Relaxed structures: BaAl4O7

In BaAl4O7, one Al atom in 8 (site 2 of 2) was replaced by Si or Zn. All runs used one cell of 24 atoms, in which the atoms and the lattice relaxed.

BaAl4O7 (C2/c), relaxed in r2SCAN+D3(BJ)-ATM:
{"group": "C2/c", "cell": {"a": 13.168, "b": 9.224, "c": 5.601, "beta": 104.43}, "sites": [["Al", "8f", 0.1239, 0.4353, 0.2848], ["Al", "8f", 0.1735, 0.0852, 0.2939], ["Ba", "4e", 0, 0.198, 0.75], ["O", "4e", 0, 0.4929, 0.75], ["O", "8f", 0.1245, 0.0294, 0.5415], ["O", "8f", 0.1336, 0.2585, 0.1959], ["O", "8f", 0.1877, 0.448, 0.6095]]}

Si substituting for Al (site 2 of 2) in BaAl4O7 (C2/c), 1 in 8, relaxed in r2SCAN:
24
Lattice="1.4027 0.0101 -5.4413 -6.6677 -4.7211 -0.0202 -6.5617 4.5678 -0.0098" pbc="T T T"
O -10.16 -0.227 -5.23
O -2.867 0.346 -4.863
Al -7.147 -0.718 -4.324
Al -1.183 0.766 -4.318
O -3.724 -2.389 -4.216
O -5.557 -0.062 -4.154
Ba -5.552 2.703 -4.111
Al -3.96 -0.678 -3.866
Si -9.913 0.648 -3.864
O -7.415 -2.343 -3.836
O -8.316 0.382 -3.379
O -0.849 -0.237 -2.907
O -10.842 0.09 -2.634
O -3.561 -0.443 -2.138
Al -1.876 -0.791 -1.596
Al -7.853 0.531 -1.573
O -4.578 2.249 -1.554
O -6.268 -0.144 -1.453
Ba -6.427 -2.839 -1.374
Al -10.62 -0.92 -1.159
Al -4.701 0.562 -1.166
O -8.066 2.161 -1.105
O -8.938 -0.578 -0.647
O -1.55 0.213 -0.187

Si substituting for Al (site 2 of 2) in BaAl4O7 (C2/c), 1 in 8, relaxed in PBEsol:
24
Lattice="1.4237 0.0102 -5.4339 -6.686 -4.707 0.0008 -6.5781 4.5518 0.0111" pbc="T T T"
O -10.187 -0.265 -5.172
O -2.856 0.364 -4.86
O -3.734 -2.377 -4.254
Al -7.145 -0.702 -4.257
Al -1.168 0.776 -4.31
O -5.559 0.004 -4.134
Ba -5.553 2.728 -4.083
Al -3.966 -0.663 -3.875
O -7.413 -2.331 -3.752
Si -9.934 0.65 -3.82
O -8.331 0.399 -3.327
O -0.831 -0.256 -2.909
O -10.877 0.118 -2.577
O -3.561 -0.468 -2.136
Al -1.87 -0.797 -1.592
O -4.589 2.234 -1.595
Al -7.861 0.514 -1.511
O -6.278 -0.204 -1.439
Ba -6.436 -2.866 -1.347
Al -4.714 0.546 -1.18
Al -10.647 -0.932 -1.116
O -8.069 2.149 -1.028
O -8.962 -0.599 -0.598
O -1.543 0.237 -0.193

Si substituting for Al (site 2 of 2) in BaAl4O7 (C2/c), 1 in 8, relaxed in r2SCAN+D3(BJ)-ATM:
24
Lattice="1.3969 0.0111 -5.429 -6.6481 -4.7146 -0.0213 -6.5387 4.5564 -0.0118" pbc="T T T"
O -10.134 -0.235 -5.219
O -2.857 0.351 -4.853
Al -7.126 -0.718 -4.316
Al -1.176 0.766 -4.307
O -3.715 -2.383 -4.216
O -5.541 -0.057 -4.149
Ba -5.527 2.694 -4.107
Al -3.948 -0.675 -3.86
Si -9.885 0.646 -3.858
O -7.391 -2.339 -3.822
O -8.29 0.383 -3.374
O -0.839 -0.242 -2.902
O -10.814 0.093 -2.627
O -3.548 -0.445 -2.134
Al -1.866 -0.792 -1.592
Al -7.83 0.524 -1.571
O -4.572 2.243 -1.556
O -6.247 -0.153 -1.453
Ba -6.405 -2.836 -1.37
Al -10.59 -0.925 -1.16
Al -4.685 0.558 -1.166
O -8.045 2.15 -1.097
O -8.91 -0.589 -0.649
O -1.538 0.215 -0.188

Zn substituting for Al (site 2 of 2) in BaAl4O7 (C2/c), 1 in 8, spin-polarized, relaxed in r2SCAN:
24
Lattice="1.3916 -0.0304 -5.4147 -6.581 -4.5802 -0.0453 -6.7171 4.7762 -0.0295" pbc="T T T"
O -10.387 -0.27 -5.348
O -2.905 0.558 -4.84
O -3.823 -2.107 -4.494
Al -7.19 -0.518 -4.273
Al -1.203 0.813 -4.316
O -5.595 0.174 -4.061
Ba -5.718 2.944 -4.044
Al -4 -0.508 -3.897
Zn -10.011 0.993 -3.925
O -7.357 -2.175 -3.841
O -8.219 0.547 -3.304
O -0.948 -0.256 -2.952
O -11.099 0.403 -2.466
O -3.628 -0.477 -2.124
O -4.332 2.272 -1.741
Al -1.916 -0.794 -1.601
Al -7.908 0.747 -1.574
Ba -6.24 -2.769 -1.403
O -6.296 0.099 -1.336
Al -10.649 -0.708 -1.183
Al -4.658 0.679 -1.189
O -8.179 2.39 -1.116
O -8.987 -0.326 -0.609
O -1.629 0.277 -0.242

Zn substituting for Al (site 2 of 2) in BaAl4O7 (C2/c), 1 in 8, spin-polarized, relaxed in PBEsol:
24
Lattice="1.4171 -0.0307 -5.4196 -6.5874 -4.5731 -0.0164 -6.7159 4.7574 0.0029" pbc="T T T"
O -10.386 -0.279 -5.295
O -2.874 0.559 -4.84
O -3.817 -2.108 -4.503
Al -1.168 0.808 -4.31
Al -7.175 -0.518 -4.217
O -5.581 0.212 -4.037
Ba -5.679 2.962 -4.025
Al -3.987 -0.501 -3.9
Zn -10.007 0.98 -3.873
O -7.32 -2.18 -3.77
O -8.221 0.543 -3.251
O -0.914 -0.278 -2.95
O -11.108 0.414 -2.419
O -3.609 -0.48 -2.124
O -4.363 2.27 -1.745
Al -1.896 -0.799 -1.595
Al -7.904 0.725 -1.511
Ba -6.234 -2.801 -1.373
O -6.294 0.037 -1.305
Al -4.66 0.665 -1.191
Al -10.671 -0.705 -1.133
O -8.157 2.372 -1.04
O -9 -0.344 -0.554
O -1.609 0.288 -0.238

Zn substituting for Al (site 2 of 2) in BaAl4O7 (C2/c), 1 in 8, spin-polarized, relaxed in r2SCAN+D3(BJ)-ATM:
24
Lattice="1.3857 -0.0302 -5.4018 -6.5622 -4.5709 -0.0474 -6.6979 4.7663 -0.0318" pbc="T T T"
O -10.364 -0.275 -5.339
O -2.899 0.567 -4.827
O -3.805 -2.099 -4.492
Al -7.172 -0.516 -4.266
Al -1.199 0.813 -4.304
O -5.579 0.177 -4.053
Ba -5.708 2.933 -4.035
Al -3.987 -0.505 -3.888
Zn -9.987 0.991 -3.924
O -7.335 -2.169 -3.828
O -8.197 0.553 -3.302
O -0.946 -0.26 -2.946
O -11.072 0.404 -2.465
O -3.62 -0.483 -2.117
O -4.316 2.265 -1.747
Al -1.911 -0.794 -1.595
Al -7.887 0.745 -1.573
Ba -6.225 -2.758 -1.401
O -6.279 0.095 -1.335
Al -10.62 -0.709 -1.187
Al -4.645 0.677 -1.187
O -8.156 2.383 -1.109
O -8.962 -0.331 -0.613
O -1.621 0.28 -0.241
